Relaxed surfaces of LaPdSn (P63/mmc)

Miller indices refer to the conventional cell with roughly a = 4.7 Å, c = 8.0 Å. A slab's termination, or an adsorbate's site, needn't be the most stable one. Unless it was free, the lattice is the bulk crystal's, which may come from another functional.

A (10-12) slab (8 La, 8 Pd and 8 Sn atoms, net moment 0.1 μB), relaxed in r2SCAN with the first 12 atoms held:
24
Lattice="4.6532 0 0 0 11.55 0 0 0 25.2617" pbc="T T F"
Sn 0 0.695 10.707
Pd 2.327 6.47 10.707
La 2.327 3.114 11.188
La 0 8.889 11.188
Sn 0 5.533 11.669
Pd 2.327 11.308 11.669
Pd 0 3.658 13.593
Sn 2.327 9.433 13.593
La 0 0.302 14.074
La 2.327 6.077 14.074
Sn 2.327 2.721 14.555
Pd 0 8.496 14.555
Sn 2.327 4.057 8.059
La 2.327 0.623 8.368
La 0 6.302 8.374
Sn 2.327 8.691 8.644
Pd 0 10.15 8.752
Pd 0 2.904 8.989
Pd 2.327 0.512 16.273
Pd 2.327 4.816 16.509
Sn 0 6.275 16.617
La 0 2.793 16.894
La 2.327 8.664 16.887
Sn 0 10.909 17.203

A (10-13) slab (10 La, 10 Pd and 10 Sn atoms, net moment 0.4 μB), relaxed in r2SCAN with the first 10 atoms held:
30
Lattice="4.6532 0 0 2.3266 14.6492 0 0 0 26.8295" pbc="T T F"
Sn 4.653 3.623 11.992
La 4.653 7.008 12.182
Sn 4.653 10.394 12.372
Pd 2.327 9.285 13.13
La 2.327 12.67 13.32
Pd 4.653 1.406 13.51
Sn 2.327 0.298 14.268
La 2.327 3.683 14.458
Sn 2.327 7.068 14.648
Pd 4.653 5.959 15.406
La 4.653 5.346 8.728
Sn 2.327 3.157 8.782
Pd 4.653 2.087 9.581
Sn 2.327 7.331 9.593
Sn 2.327 13.922 9.832
Pd 4.653 8.724 10.029
La 2.327 10.665 9.952
Pd 4.653 12.655 10.738
Pd 2.327 4.915 11.109
La 2.327 1.076 11.237
La 4.653 9.441 15.376
Pd 4.653 12.626 15.777
La 4.653 0.156 16.636
Pd 2.327 2.053 16.64
Sn 2.327 11.598 16.75
Sn 4.653 3.481 16.994
Pd 2.327 8.943 17.58
La 2.327 5.512 17.806
Sn 4.653 7.594 18.128
La 4.653 10.746 18.7

A (11-24) slab (14 La, 14 Pd and 14 Sn atoms, net moment 3.1 μB), relaxed in r2SCAN with the first 18 atoms held:
42
Lattice="8.0596 0 0 0 12.4521 0 0 0 24.9147" pbc="T T F"
Sn 2.687 0.645 10.912
Pd 5.373 0.645 10.912
La 4.03 3.758 10.912
Pd 2.687 6.871 10.912
Sn 5.373 6.871 10.912
La 4.03 9.984 10.912
La 0 2.019 12.457
Sn 1.343 5.132 12.457
Pd 6.716 5.132 12.457
La 0 8.245 12.457
Pd 1.343 11.358 12.457
Sn 6.716 11.358 12.457
La 4.03 0.28 14.003
Pd 2.687 3.393 14.003
Sn 5.373 3.393 14.003
La 4.03 6.506 14.003
Sn 2.687 9.619 14.003
Pd 5.373 9.619 14.003
Sn 2.749 4.566 7.848
Sn 5.311 10.792 7.848
La 3.997 1.369 7.989
La 4.062 7.595 7.989
Pd 5.307 4.741 8.72
Pd 2.753 10.967 8.72
Sn 6.828 2.494 9.276
Sn 1.232 8.72 9.276
Pd 1.51 2.615 9.368
La 0.074 5.595 9.446
Pd 6.55 8.841 9.368
La 7.986 11.821 9.446
Pd 6.55 1.423 15.547
La 0.074 4.669 15.468
Pd 1.51 7.649 15.547
La 7.986 10.895 15.468
Sn 1.232 1.544 15.639
Sn 6.828 7.77 15.639
Pd 5.307 5.523 16.195
Pd 2.753 11.749 16.195
La 4.062 2.669 16.925
La 3.997 8.895 16.925
Sn 2.749 5.698 17.066
Sn 5.311 11.924 17.066

A (0001) slab (8 La, 8 Pd and 8 Sn atoms), relaxed in r2SCAN with the first 8 atoms held:
24
Lattice="4.6532 0 0 0 8.0596 0 0 0 32.1863" pbc="T T F"
La 0 0 14.025
La 2.327 4.03 14.025
Sn 2.327 1.343 16.093
Pd 0 2.687 16.093
Sn 0 5.373 16.093
Pd 2.327 6.716 16.093
La 0 0 18.161
La 2.327 4.03 18.161
Sn 0 5.302 8.306
Pd 2.327 6.262 9.261
La 2.327 3.53 9.829
La 0 0.152 10.003
Pd 0 5.376 11.126
Pd 2.327 1.281 11.841
Sn 2.327 6.609 11.928
Sn 0 2.769 12.041
Sn 2.327 6.799 20.145
Sn 0 2.58 20.258
Pd 0 5.311 20.345
Pd 2.327 1.346 21.06
La 2.327 4.182 22.184
La 0 7.56 22.357
Pd 0 2.233 22.926
Sn 2.327 1.272 23.88
